Relaxed structures: amorphous SiO2/HfO2 with an oxide layer of 50% Ba and 50% Cs

Each slab has the added oxide between SiO2 below and HfO2 above. Learned potentials melted, quenched and relaxed it. DFT then relaxed only its middle, for up to 12 steps.

A slab (Ba4Cs4Hf24O102Si24), relaxed in r2SCAN:
158
Lattice="10.5 0 0 0 10.5 0 0 0 30" pbc="T T F"
O 5.884 4.93 5.222
O 6.747 2.186 5.309
O 7.482 9.965 5.375
O 4.007 6.961 5.507
O 6.456 7.503 5.52
O 4.28 2.982 5.671
O 2.08 8.963 5.715
O 2.395 1.121 5.79
O 1.597 6.34 5.844
Si 5.82 3.424 5.878
O 1.711 3.65 5.875
Si 5.43 6.338 5.95
Si 7.099 0.85 6.175
Si 2.645 7.499 6.196
O 8.898 7.745 6.233
Si 7.484 8.54 6.186
Si 2.865 2.581 6.311
O 9.919 5.189 6.294
Si 1.023 4.974 6.486
Si 1.762 10.338 6.545
O 0.201 0.15 6.875
O 5.765 0.5 7.075
Si 9.241 6.435 7.123
O 8.332 1.097 7.195
O 6.34 3.605 7.419
O 5.428 6.012 7.565
O 7.07 8.876 7.734
O 7.943 5.783 7.815
O 2.886 7.628 7.801
O 3.097 2.569 7.911
Si 9.657 0.679 8.005
O 2.472 10.2 7.989
O 1.308 4.886 8.088
Si 6.574 5.019 8.202
O 10.321 6.966 8.244
Si 6.027 9.979 8.325
Si 3.154 8.936 8.723
O 10.076 2.051 8.799
O 4.735 9.194 8.853
O 9.493 9.993 9.087
Si 0.524 5.828 9.16
Si 3.138 2.416 9.492
O 6.602 0.215 9.652
O 4.366 1.424 9.81
O 6.482 4.838 9.79
O 9.712 5.192 9.898
O 1.771 1.843 10.135
O 3.524 3.815 10.236
O 2.767 8.677 10.237
Si 0.169 1.991 10.339
O 1.562 6.198 10.326
Si 5.712 1.12 10.647
Si 9.515 9.815 10.744
O 6.608 2.438 10.984
O 9.952 0.848 11.2
Si 6.63 4.035 11.183
O 0.394 9.018 11.152
O 10.415 3.251 11.338
Si 9.64 4.657 11.415
O 8.265 9.207 11.427
Si 1.921 8.958 11.58
Si 3.753 3.906 11.848
O 8.059 4.504 11.865
Cs 5.977 7.927 11.903
O 5.19 0.427 12.027
Si 1.586 6.105 11.952
O 5.315 4.421 12.086
O 2.594 10.269 12.263
O 2.666 4.969 12.413
O 0.061 5.611 12.388
O 3.509 2.41 12.455
O 2.046 7.57 12.486
Si 3.781 0.772 12.853
O 3.804 0.678 14.409
Cs 8.479 1.546 14.575
Ba 2.12 2.74 14.972
O 3.722 4.798 15.283
Cs 6.561 5.39 15.351
O 9.309 10.193 16.418
O 1.204 4.486 16.649
O 6.496 0.741 16.677
O 0.609 1.723 16.751
O 8.709 3.681 16.795
Cs 9.962 6.897 16.823
O 6.675 8.278 16.793
Ba 4.119 10.425 17.018
Hf 3.193 4.779 17.137
O 3.658 2.925 17.487
Hf 7.677 9.933 17.505
Hf 10.37 3.452 17.709
O 4.704 5.844 18.041
Hf 0.03 0.254 18.052
Ba 6.504 2.809 18.216
Hf 6.042 7.327 18.435
O 1.759 9.762 18.428
O 9.397 8.99 18.53
O 7.406 5.86 18.639
O 8.572 1.104 18.729
O 2.343 5.663 18.931
O 4.42 8.617 18.963
O 0.338 2.05 19.301
O 10.298 4.704 19.352
O 7.021 8.957 19.432
O 5.281 0.687 19.501
Ba 2.99 2.011 19.888
O 5.494 4.224 20.23
Hf 4.049 5.609 20.18
Hf 1.733 8.979 20.331
O 0.271 7.521 20.365
Hf 8.972 8.794 20.432
Hf 9.276 1.699 20.55
Hf 7.196 5.324 20.537
Hf 1.061 5.63 20.487
O 5.638 6.835 20.489
Hf 5.232 9.567 20.465
O 0.114 10.255 20.48
O 8.248 3.477 20.912
O 2.697 4.199 21.001
O 2.777 7.136 21.031
O 3.183 10.237 21.018
O 8.174 0.114 21.114
O 8.236 7.031 21.099
O 1.459 1.902 22.669
O 6.71 1.899 22.671
O 1.455 5.389 22.679
O 6.706 5.389 22.673
O 1.457 8.888 22.668
O 6.708 8.889 22.666
O 3.984 1.892 22.86
O 9.234 1.896 22.867
O 3.98 5.388 22.873
O 9.231 5.393 22.876
O 3.98 8.886 22.857
O 9.231 8.894 22.864
Hf 2.868 0.14 23.146
Hf 8.118 0.144 23.154
Hf 2.864 3.639 23.159
Hf 8.116 3.643 23.161
Hf 2.863 7.137 23.158
Hf 8.116 7.142 23.155
Hf 5.448 8.887 24.245
Hf 0.203 1.893 24.253
Hf 5.45 1.889 24.25
Hf 0.199 5.392 24.262
Hf 5.451 5.387 24.256
Hf 0.2 8.892 24.251
O 1.491 0.144 24.613
O 6.739 0.14 24.618
O 1.492 3.639 24.632
O 6.74 3.641 24.63
O 1.49 7.144 24.63
O 6.739 7.141 24.622
O 4.301 0.137 24.671
O 9.552 0.143 24.682
O 4.3 3.635 24.685
O 9.552 3.642 24.689
O 4.301 7.142 24.681
O 9.55 7.147 24.684

A slab (Ba4Cs4Hf24O102Si24), relaxed in r2SCAN:
158
Lattice="10.5 0 0 0 10.5 0 0 0 30" pbc="T T F"
O 0.84 8.941 5.128
O 9.098 7.178 5.37
O 5.346 7.885 5.447
O 3.725 9.862 5.391
O 8.989 4.465 5.633
O 6.382 10.398 5.582
O 1.665 0.791 5.695
O 8.192 1.866 5.787
O 4.191 5.452 5.823
O 6.791 5.821 5.848
Si 2.143 9.735 5.832
O 2.261 3.598 5.859
Si 9.937 8.491 5.907
Si 5.168 9.394 6.015
O 8.937 9.77 5.997
Si 8.383 5.905 6.117
Si 5.375 6.476 6.245
Si 7.77 0.373 6.296
Si 1.586 2.216 6.457
Si 9.028 3.075 6.484
O 0.037 2.566 6.663
Si 2.922 4.879 6.651
O 1.899 6.135 6.89
O 2.336 8.826 7.193
O 10.449 7.977 7.361
O 5.347 9.317 7.643
O 8.534 5.994 7.742
Si 1.474 7.513 7.67
O 2.355 1.893 7.843
O 5.153 6.781 7.843
O 7.542 0.557 7.891
O 8.458 3.424 7.982
O 3.437 4.273 8.082
Si 5.214 8.133 8.758
Si 2.932 2.97 8.897
Si 8.52 4.809 8.852
O 1.637 7.21 9.242
Si 7.557 0.639 9.497
O 3.942 8.588 9.633
O 9.886 4.954 9.739
O 4.032 2.248 9.828
O 1.727 3.471 9.845
O 6.435 7.835 9.803
O 7.316 4.904 9.922
O 9.018 0.137 9.962
O 7.238 2.055 10.219
O 6.432 10.234 10.243
O 0.58 9.255 10.442
Si 1.252 7.813 10.684
Si 10.246 0.026 10.985
O 0.505 1.453 10.993
Si 6.489 8.826 11.095
Si 3.736 9.072 11.161
O 3.325 0.122 11.287
Si 3.848 1.65 11.33
Si 1.264 2.842 11.253
Si 10.103 5.294 11.314
O 0.475 6.659 11.496
Si 7.191 5.108 11.569
O 2.517 8.133 11.672
Si 6.813 2.107 11.802
O 0.412 4.012 11.981
O 8.717 5.554 12.049
O 5.104 8.807 11.966
O 5.231 1.808 12.102
O 2.649 2.502 12.071
O 6.074 6.068 12.07
O 7.711 8.87 12.121
O 7.101 3.604 12.271
O 9.866 10.215 12.527
O 7.623 1.015 12.682
Cs 3.43 5.61 13.06
Si 8.319 10.077 13.092
O 8.286 9.719 14.608
Cs 6.507 7.16 14.843
Ba 0.797 8.281 14.885
Cs 9.726 3.005 15.081
O 3.024 7.473 15.248
O 0.2 6.019 15.323
O 7.937 5.178 16.404
Cs 3.387 10.295 16.607
Ba 2.631 5.665 16.816
Hf 9.632 5.87 17.004
O 0.523 0.679 17.144
Ba 8.781 10.127 17.17
O 10.266 7.895 17.41
O 0.297 4.293 17.459
Ba 5.987 4.287 18.358
O 4.401 6.468 18.734
O 4.526 2.043 18.839
O 7.259 2.111 18.979
O 7.163 6.448 19.044
O 1.9 9.435 19.037
Hf 0.854 0.858 19.064
O 1.957 2.646 19.064
O 9.789 5.967 19.118
O 7.113 9.483 19.082
O 4.617 9.567 19.088
O 1.756 6.102 19.167
Hf 0.5 7.841 19.417
Hf 0.514 4.177 19.51
Hf 5.705 7.801 19.5
Hf 5.797 0.732 19.585
O 9.97 2.247 19.612
O 9.887 9.937 19.566
O 4.291 4.319 20.457
Hf 3.335 2.561 20.561
Hf 3.237 6.019 20.578
Hf 8.361 6.013 20.615
Hf 8.285 2.669 20.652
Hf 8.352 9.393 20.715
Hf 3.173 9.53 20.665
O 9.552 7.746 20.834
O 9.543 4.313 20.9
O 1.892 0.752 21.007
O 7.079 4.289 20.995
O 4.356 7.759 20.981
O 4.484 0.79 21.079
O 7.329 0.754 21.134
O 1.847 4.298 21.114
O 1.81 7.865 21.098
O 7.028 7.816 21.155
O 3.006 2.537 22.776
O 8.254 2.548 22.768
O 3.008 6.043 22.775
O 8.257 6.034 22.768
O 3.004 9.54 22.776
O 8.252 9.536 22.767
O 0.48 2.542 22.962
O 5.728 2.542 22.962
O 0.483 6.042 22.967
O 5.731 6.04 22.96
O 0.478 9.541 22.962
O 5.726 9.542 22.963
Hf 6.846 7.791 23.25
Hf 1.597 0.791 23.258
Hf 6.844 0.791 23.251
Hf 1.6 4.291 23.258
Hf 6.851 4.291 23.253
Hf 1.599 7.792 23.26
Hf 4.265 2.539 24.358
Hf 9.512 2.54 24.352
Hf 4.268 6.039 24.356
Hf 9.512 6.038 24.354
Hf 4.262 9.539 24.359
Hf 9.511 9.539 24.351
O 2.971 0.789 24.73
O 8.221 0.792 24.716
O 2.976 4.292 24.728
O 8.223 4.293 24.729
O 2.974 7.792 24.732
O 8.222 7.788 24.72
O 0.161 0.79 24.78
O 5.414 0.791 24.783
O 0.165 4.289 24.782
O 5.418 4.29 24.781
O 0.162 7.792 24.783
O 5.416 7.789 24.779

A slab (Ba4Cs4Hf24O102Si24), relaxed in r2SCAN:
158
Lattice="10.5 0 0 0 10.5 0 0 0 30" pbc="T T F"
O 9.739 0.756 5.101
O 1.187 9.284 5.231
O 9.006 8.667 5.429
O 8.738 3.546 5.528
O 8.251 6.157 5.513
Si 10.173 9.781 5.688
O 3.973 8.956 5.83
O 6.047 0.08 5.946
O 2.245 6.961 5.888
Si 9.345 2.083 6.012
O 5.645 2.652 6.038
O 3.972 4.904 6.037
O 6.487 8.022 6.099
Si 2.411 8.58 6.103
Si 8.047 7.609 6.226
Si 8.325 4.835 6.45
Si 5.438 9.182 6.506
O 3.032 2.526 6.556
O 0.265 2.458 6.678
Si 4.377 3.445 6.669
Si 6.451 1.424 6.75
Si 2.793 5.747 6.816
O 8.058 1.578 6.872
Si 1.647 2.975 7.31
O 1.712 4.614 7.288
O 6.914 4.845 7.297
O 10.213 9.863 7.309
O 9.506 5.06 7.562
O 2.159 9.079 7.639
O 8.411 7.379 7.835
O 3.34 6.514 8.129
O 5.422 9.258 8.149
O 4.755 3.789 8.23
O 0.404 7.352 8.232
O 5.941 1.275 8.283
Si 0.667 8.96 8.252
Si 9.608 6.411 8.461
O 1.731 2.239 8.74
Si 6.05 4.673 8.678
Si 6.13 10.409 9.141
O 5.349 5.932 9.532
O 7.736 10.372 9.545
O 7.068 4.008 9.718
Si 3.729 6.306 9.657
O 10.276 3.654 9.828
O 0.865 9.162 9.843
Si 0.683 2.307 9.991
O 9.55 6.095 10.046
O 10.096 1.133 10.214
O 2.92 5.049 10.332
O 3.318 7.685 10.416
O 5.384 10.345 10.54
Si 8.593 0.63 10.78
Si 9.939 4.78 10.933
Si 2.1 8.812 10.902
O 2.812 10.293 10.932
O 7.726 1.976 11.192
O 1.674 2.675 11.243
Si 7.304 3.521 11.249
Cs 7.425 7.74 11.235
Si 2.226 4.196 11.538
Si 4.219 0.222 11.636
O 4.303 1.839 11.811
O 8.61 4.394 11.79
O 0.781 4.978 11.868
O 5.993 3.803 12.142
O 8.719 10.252 12.076
O 1.629 8.308 12.315
O 3.348 4.103 12.709
Si 4.679 3.041 12.859
O 4.464 9.918 12.972
Ba 4.027 7.405 13.398
Cs 0.743 0.255 13.626
O 6.472 7.57 13.765
Ba 6.767 0.122 14.08
O 4.993 2.585 14.32
Cs 0.638 6.677 14.891
O 4.879 5.944 15.573
Hf 6.769 7.13 15.655
O 8.715 7.185 15.896
O 8.004 1.044 16.039
O 3.44 8.12 15.991
O 6.421 8.991 16.257
Si 3.821 6.619 16.61
O 2.544 5.703 16.927
Ba 4.814 3.206 17.014
Cs 8.94 3.649 17.074
O 5.181 0.603 17.268
Hf 4.613 9.185 17.443
O 7.036 6.13 17.484
Hf 7.394 0.046 17.579
O 4.659 7.112 17.927
Hf 8.788 7.254 17.997
O 8.887 9.254 18.032
O 0.085 6.576 18.177
O 0.566 4.019 18.894
Hf 1.813 5.595 18.912
O 6.173 9.331 18.861
O 6.718 4.013 19.017
O 3.572 9.683 19.022
O 6.98 1.356 19.082
O 3.894 4.874 19.095
O 3.643 2.134 19.236
Hf 5.855 5.885 19.36
Hf 5.063 0.732 19.628
O 7.703 7.027 19.754
O 2.195 7.161 20.025
Ba 0.068 10.235 19.961
O 9.23 2.122 20.305
Hf 7.261 2.982 20.618
O 5.214 7.339 20.628
Hf 3.861 3.533 20.681
Hf 10.403 3.604 20.73
Hf 6.948 8.627 20.737
Hf 3.428 8.498 20.752
O 5.437 2.118 21.032
O 1.939 4.372 21.057
O 8.752 4.545 21.135
O 8.517 9.746 21.133
O 5.508 4.672 21.151
O 2.083 9.881 21.25
O 5.263 9.889 21.183
O 0.081 3.347 22.828
O 3.606 3.347 22.83
O 7.094 3.345 22.834
O 0.096 8.597 22.826
O 3.615 8.599 22.823
O 7.106 8.596 22.828
O 0.096 0.625 23.019
O 3.601 0.626 23.017
O 7.099 0.626 23.026
O 0.098 5.872 23.026
O 3.603 5.874 23.027
O 7.099 5.875 23.032
Hf 1.848 4.766 23.311
Hf 5.351 4.761 23.319
Hf 8.845 4.76 23.317
Hf 1.85 10.016 23.303
Hf 5.352 10.012 23.307
Hf 8.847 10.011 23.309
Hf 0.093 2.098 24.411
Hf 3.598 2.097 24.412
Hf 7.096 2.098 24.419
Hf 0.102 7.35 24.412
Hf 3.606 7.352 24.411
Hf 7.104 7.352 24.418
O 1.847 0.957 24.829
O 5.343 0.951 24.834
O 8.848 0.952 24.837
O 1.84 3.397 24.778
O 5.345 3.394 24.796
O 8.839 3.395 24.794
O 1.852 6.21 24.835
O 5.351 6.206 24.843
O 8.855 6.204 24.84
O 1.857 8.65 24.775
O 5.356 8.648 24.787
O 8.852 8.647 24.789

A slab (Ba4Cs4Hf24O102Si24), relaxed in r2SCAN:
158
Lattice="10.5 0 0 0 10.5 0 0 0 30" pbc="T T F"
O 8.508 2.124 5.283
O 2.84 7.321 5.333
O 8 7.351 5.294
O 0.157 7.94 5.251
O 0.565 1.267 5.438
O 2.162 9.77 5.448
O 5.884 2.443 5.523
O 5.411 6.386 5.498
O 9.048 9.944 5.649
O 3.276 1.653 5.654
O 7.429 4.682 5.652
Si 1.643 8.293 5.831
Si 9.534 1 5.916
Si 9.2 8.319 5.9
Si 7.337 3.072 5.957
Si 6.974 6.236 5.97
Si 1.981 0.748 6.063
Si 3.934 6.487 6.193
O 3.195 5.057 6.418
Si 4.66 1.943 6.473
O 4.979 0.571 7.288
O 1.437 8.235 7.428
O 9.583 1.3 7.52
O 9.196 7.953 7.503
O 7.467 2.858 7.565
O 4.41 3.12 7.562
O 7.012 6.582 7.571
O 4.149 7.168 7.634
O 1.915 0.639 7.709
Si 3.121 4.091 7.706
O 1.792 3.168 7.838
O 7.395 0.229 8.135
Si 8.22 1.629 8.323
Si 5.835 0.018 8.541
Si 8.152 7.243 8.531
Si 1.863 1.843 8.8
O 3.163 4.955 9.03
Si 1.492 8.224 9.005
O 5.392 9.039 8.982
Si 4.377 7.772 9.106
O 8.732 6.011 9.444
O 1.054 6.753 9.549
O 5.694 1.263 9.634
O 7.748 8.359 9.626
O 2.993 8.463 9.575
O 3.225 1.805 9.68
O 0.531 9.3 9.738
O 8.511 2.091 9.815
O 0.782 1.812 9.999
O 4.766 6.552 10.165
Si 4.562 2.081 10.51
Si 3.849 5.182 10.453
O 4.626 3.751 10.799
Si 8.763 5.702 11.042
Si 1.192 6.45 11.136
Si 7.851 8.529 11.235
Si 8.46 2.607 11.327
O 8.162 4.228 11.391
O 2.585 5.636 11.433
Si 0.339 9.273 11.355
O 10.328 5.655 11.566
Si 0.864 1.741 11.668
O 9.258 9.182 11.697
O 6.707 9.598 11.698
O 7.93 6.945 11.769
O 4.787 1.235 11.897
O 1.103 7.911 11.907
O 0.898 0.108 12.035
O 7.302 1.785 12.111
O 9.846 2.291 12.09
Si 6.222 0.537 12.421
O 1.984 2.476 12.472
O 6.089 0.381 13.973
Cs 1.006 4.714 14.447
Ba 3.774 1.84 14.602
O 3.788 6.838 14.945
Ba 7.838 2.223 14.98
Cs 6.716 7.229 15.297
Cs 1.718 8.735 15.273
O 3.977 3.942 16.048
O 9.738 3.28 16.113
O 7.1 4.22 16.211
O 3.029 0.475 16.532
Hf 3.642 5.873 16.535
O 5.691 1.695 16.863
O 1.99 6.658 17.297
Cs 8.616 9.967 17.253
O 5.727 8.992 17.426
Hf 5.582 3.629 17.456
Hf 8.851 4.339 17.53
Hf 4.611 0.035 17.646
O 5.278 6.054 17.599
O 9.133 6.271 17.622
Ba 1.784 2.199 18.526
O 7.237 3.64 18.766
O 4.041 3.679 18.811
O 10.286 3.751 18.824
O 3.512 8.883 18.826
O 0.229 8.671 18.897
O 7.366 7.962 19.143
Hf 1.943 7.449 19.154
Hf 5.437 7.536 19.211
O 4.676 0.677 19.52
Hf 9.181 7.287 19.492
O 9.557 0.614 19.63
O 3.465 6.359 19.814
O 0.586 6.253 19.978
O 5.801 5.797 20.337
O 1.911 0.568 20.41
Ba 7.205 0.605 20.574
Hf 3.915 4.58 20.578
O 8.737 5.691 20.579
Hf 0.208 9.926 20.596
Hf 7.181 4.408 20.69
Hf 0.019 4.469 20.653
Hf 3.557 9.905 20.665
O 1.979 3.741 20.939
O 5.23 8.661 20.975
O 1.98 8.548 21.072
O 9.183 8.593 21.122
O 8.884 3.228 21.196
O 5.495 3.292 21.178
O 0.202 4.576 22.776
O 3.703 4.575 22.781
O 7.2 4.582 22.779
O 0.198 9.827 22.777
O 3.704 9.824 22.78
O 7.201 9.831 22.777
O 0.202 2.049 22.973
O 3.701 2.046 22.973
O 7.2 2.054 22.971
O 0.201 7.299 22.968
O 3.701 7.296 22.974
O 7.201 7.304 22.977
Hf 1.952 3.163 23.262
Hf 5.45 3.167 23.262
Hf 8.951 3.168 23.26
Hf 1.952 8.413 23.259
Hf 5.449 8.416 23.264
Hf 8.952 8.418 23.26
Hf 0.199 0.578 24.362
Hf 3.7 0.577 24.364
Hf 7.2 0.581 24.361
Hf 0.2 5.829 24.36
Hf 3.7 5.827 24.366
Hf 7.2 5.83 24.365
O 1.951 4.533 24.734
O 5.452 4.535 24.737
O 8.951 4.535 24.733
O 1.949 9.783 24.731
O 5.452 9.785 24.737
O 8.951 9.786 24.735
O 1.951 1.725 24.792
O 5.45 1.726 24.788
O 8.95 1.728 24.786
O 1.948 6.976 24.788
O 5.449 6.976 24.792
O 8.954 6.978 24.787

A slab (Ba4Cs4Hf24O102Si24), relaxed in r2SCAN:
158
Lattice="10.5 0 0 0 10.5 0 0 0 30" pbc="T T F"
O 2.934 7.616 5.026
O 2.021 5.082 5.179
O 2.283 10.496 5.394
O 10.009 3.853 5.545
O 4.697 5.555 5.584
Si 3.159 6.142 5.71
O 1.854 2.555 5.799
O 7.084 4.106 5.8
Si 2.674 8.983 5.908
Si 1.091 3.98 5.978
O 6.705 0.15 6.158
Si 2.622 1.268 6.378
O 4.266 1.364 6.366
Si 8.585 3.684 6.391
O 9.384 10.019 6.355
Si 6.032 5.204 6.474
O 4.204 9.258 6.485
O 8.49 2.088 6.735
O 6.965 6.523 6.728
O 1.292 8.655 6.739
Si 5.177 0.056 6.765
Si 8.154 0.487 6.886
O 9.471 7.399 6.958
Si 10.236 8.835 7.151
O 2.877 6.383 7.297
O 1.141 4.42 7.544
O 8.774 4.814 7.572
Si 8.352 6.4 7.59
O 2.164 1.002 7.938
O 5.543 4.683 7.948
O 5.476 10.496 8.328
Si 2.068 5.465 8.36
O 8.065 0.122 8.464
O 10.206 9.215 8.731
O 3.141 4.427 8.918
O 8.196 7.005 9.111
O 4.039 1.732 9.426
O 1.292 6.418 9.364
Si 1.528 1.123 9.468
O 10.383 1.085 9.522
Si 9.317 10.341 9.45
Si 5.733 4.678 9.611
Si 5.179 0.629 9.749
Si 3.41 3.152 9.835
O 7.128 3.951 10.104
O 1.895 2.604 10.194
O 5.634 6.193 10.162
O 6.4 1.428 10.354
O 2.084 0.018 10.467
Si 8.628 7.699 10.53
O 4.668 3.835 10.596
O 8.752 9.371 10.65
O 4.868 9.954 10.78
Si 1.097 6.784 10.956
Si 7.163 2.609 11.104
O 9.943 6.938 11.088
O 1.746 8.185 11.33
O 8.596 2.034 11.423
O 7.424 7.473 11.586
Si 5.976 6.756 11.651
O 1.654 5.583 11.807
Ba 10.345 3.834 11.857
Si 1.791 9.708 11.879
O 4.832 7.766 12.181
Si 4.747 9.418 12.302
O 6.402 2.982 12.521
O 6.044 5.562 12.719
O 0.57 10.218 12.723
O 3.204 9.761 12.757
Ba 8.553 0.131 13.218
O 5.738 9.901 13.439
Si 6.719 4.282 13.473
O 8.327 4.399 13.584
Cs 3.043 4.835 14.059
O 0.26 4.121 14.542
O 9.072 2.048 14.692
Si 9.253 3.643 14.851
O 5.976 4.127 14.865
Cs 4.691 1.53 15.137
Ba 4.373 8.225 15.408
O 6.542 6.902 16.147
O 8.585 4.245 16.17
Cs 0.893 0.875 16.462
Cs 0.54 6.376 16.592
Hf 6.584 4.656 16.792
O 2.875 9.487 16.946
O 4.645 5.171 17.297
O 6.629 2.612 17.354
O 5.498 9.387 17.351
Hf 6.827 7.907 17.786
O 8.002 9.758 17.912
O 4.465 1.209 18.131
O 7.688 5.67 18.211
Hf 6.418 0.723 18.287
Ba 8.925 2.822 18.626
Hf 3.652 9.589 18.737
O 2.685 7.545 18.877
O 2.582 4.114 18.971
O 10.421 4.755 19.041
Hf 3.947 5.789 19.076
O 5.353 7.362 19.109
O 10.301 7.719 19.111
O 10.161 0.701 19.177
O 2.476 0.689 19.444
Hf 3.725 2.475 19.514
Hf 9.078 6.132 19.645
O 7.826 7.837 19.639
Hf 9.243 9.464 19.636
O 7.145 1.501 19.898
O 5.587 9.979 19.922
O 5.119 4.439 20.059
Hf 1.165 4.369 20.643
Hf 1.552 7.727 20.584
Hf 0.9 0.94 20.829
O 0.489 9.441 20.81
O 2.7 5.896 20.882
Hf 6.204 8.221 20.853
O 2.289 2.629 21.016
O 3.299 8.968 20.969
O 4.756 2.07 21.116
O 10.247 2.689 21.139
O 7.963 5.323 21.132
O 0.027 6.087 21.233
O 8.01 9.881 21.195
Hf 6.326 0.838 21.75
Hf 6.155 4.587 21.835
O 5.287 6.607 21.89
O 7.11 2.857 22.252
O 7.678 7.712 22.322
O 2.157 0.568 22.548
O 5.684 9.26 22.549
O 10.168 0.543 22.671
O 1.792 4.424 22.673
O 2.011 7.684 22.688
Hf 3.369 2.432 22.81
Hf 9.007 6.112 22.927
O 10.054 7.902 22.925
Hf 8.974 2.289 22.962
O 4.417 4.25 22.962
Hf 3.311 6.045 22.987
Hf 3.6 9.469 22.996
O 4.595 0.893 23.234
O 9.663 4.208 23.167
O 7.667 0.705 23.331
Hf 8.67 9.412 23.333
O 7.098 5.624 23.707
Hf 6.225 7.488 23.786
O 4.229 7.635 24.048
Hf 0.976 0.642 24.261
Hf 0.8 4.257 24.367
Hf 0.914 7.795 24.386
O 2.188 2.474 24.473
O 2.269 9.52 24.627
O 10.184 2.292 24.655
O 2.18 5.899 24.696
O 10.204 6.082 24.708
O 7.5 8.615 24.738
O 10.242 9.552 24.811

A slab (Ba4Cs4Hf24O102Si24), relaxed in r2SCAN:
158
Lattice="10.5 0 0 0 10.5 0 0 0 30" pbc="T T F"
O 0.076 7.246 5.085
O 2.615 6.814 5.261
O 7.717 6.801 5.614
O 3.907 4.44 5.666
O 1.752 9.341 5.727
O 5.443 2.107 5.752
O 6.523 4.466 5.803
Si 1.427 7.761 5.837
O 3.986 0.092 5.911
O 5.176 6.732 5.903
Si 9.23 7.217 6.014
Si 3.738 6.014 6.094
O 6.92 10.473 6.097
Si 5.208 3.607 6.229
O 9.103 8.836 6.2
Si 5.449 0.635 6.431
Si 6.545 5.991 6.37
Si 2.524 10.424 6.659
O 1.488 1.186 6.885
Si 8.323 10.082 6.868
O 9.348 0.839 7.07
O 10.342 3.313 7.099
O 9.539 5.99 7.058
O 1.266 7.563 7.453
Si 0.108 1.765 7.579
O 3.376 6.123 7.679
O 5.057 3.62 7.845
Si 10.142 4.735 7.879
O 6.45 5.825 8.021
O 5.37 0.556 8.051
O 2.964 9.984 8.178
O 7.96 9.428 8.294
Si 2.001 6.512 8.45
O 1.083 5.178 8.49
Si 5.653 4.68 8.908
Si 4.172 0.146 9.056
O 0.412 1.809 9.191
O 9.254 4.607 9.232
O 7.95 1.233 9.505
O 6.701 3.654 9.631
O 3.985 1.59 9.75
O 2.339 7.264 9.829
Si 7.953 10.117 9.778
O 4.73 5.253 10.106
O 4.071 9.414 10.15
Si 7.415 2.468 10.407
O 1.337 9.609 10.523
O 9.18 9.495 10.602
Si 2.65 8.65 10.689
O 6.584 9.914 10.706
Si 0.677 2.075 10.784
Si 9.503 4.339 10.808
O 0.477 3.691 11.086
O 8.633 3.064 11.231
Si 3.712 1.883 11.304
O 2.136 1.873 11.467
Si 0.031 9.835 11.509
O 10.347 0.991 11.648
O 6.546 1.853 11.617
Si 4.757 4.851 11.723
O 4.285 3.285 11.844
O 9.011 5.526 11.782
Si 6.071 0.356 11.987
O 6.364 4.956 12.088
O 4.44 0.702 12.164
O 2.991 8.33 12.195
Ba 5.485 7.87 12.455
O 3.921 5.745 12.703
Si 7.745 5.442 12.877
O 0.16 9.078 12.878
O 6.503 10.267 13.371
O 7.502 6.834 13.565
O 8.073 4.19 13.89
Ba 1.925 7.252 14.18
Ba 5.591 2.429 14.341
Cs 0.883 2.988 14.402
Cs 8.832 9.208 14.908
Si 8.07 4.303 15.549
O 8.968 5.567 15.948
O 8.764 2.905 16.034
O 6.502 4.353 15.984
O 3.874 3.155 16.051
O 3.496 7.73 16.205
O 6.199 1.596 16.785
O 1.085 4.453 16.834
Cs 6.422 7.309 16.761
O 0.839 7.359 16.75
Cs 1.836 0.052 17.295
Hf 5.197 3.38 17.441
Hf 10.281 5.929 17.449
Hf 7.966 1.828 17.548
O 9.136 0.121 17.686
Hf 2.83 7.053 17.86
Hf 2.197 3.777 18.341
O 3.942 5.012 18.29
O 7.13 3.449 18.517
O 3.896 2.322 18.646
O 8.727 6.527 18.646
O 0.846 2.364 18.768
O 1.27 5.789 18.998
O 4.581 7.288 19.003
O 2.144 8.365 19.21
O 7.874 1.339 19.531
Hf 9.035 10.207 19.647
O 7.444 9.032 19.901
O 10.025 8.56 20.203
Hf 4.581 5.768 20.276
Hf 8.231 7.235 20.411
O 2.447 3.671 20.456
O 5.501 3.947 20.507
Ba 4.755 9.352 20.504
Hf 7.381 2.939 20.554
O 9.309 3.548 20.598
Hf 1.048 7.249 20.554
Hf 4.091 2.382 20.68
Hf 0.505 2.616 20.706
O 6.348 6.456 21.006
O 10.003 0.893 21.057
O 2.82 0.956 21.142
O 5.945 1.38 21.097
O 2.865 6.402 21.139
O 9.845 6.253 21.177
O 0.984 2.393 22.772
O 4.475 2.392 22.772
O 7.981 2.388 22.77
O 0.988 7.64 22.753
O 4.471 7.64 22.754
O 7.981 7.634 22.751
O 7.983 10.361 22.948
O 0.983 5.11 22.965
O 4.483 5.111 22.965
O 7.982 5.106 22.956
O 0.985 10.364 22.955
O 4.481 10.365 22.955
Hf 6.233 0.978 23.247
Hf 9.734 0.978 23.248
Hf 2.732 6.228 23.243
Hf 6.233 6.222 23.239
Hf 9.733 6.221 23.239
Hf 2.733 0.984 23.252
Hf 0.984 8.888 24.339
Hf 4.481 8.889 24.34
Hf 7.983 8.886 24.334
Hf 0.982 3.641 24.359
Hf 4.482 3.641 24.358
Hf 7.982 3.639 24.355
O 2.732 2.345 24.735
O 6.233 2.343 24.725
O 9.732 2.341 24.727
O 2.731 7.595 24.718
O 6.231 7.593 24.705
O 9.734 7.591 24.707
O 2.732 4.79 24.778
O 6.236 4.787 24.777
O 9.729 4.786 24.776
O 2.733 10.038 24.771
O 6.235 10.034 24.766
O 9.731 10.031 24.765
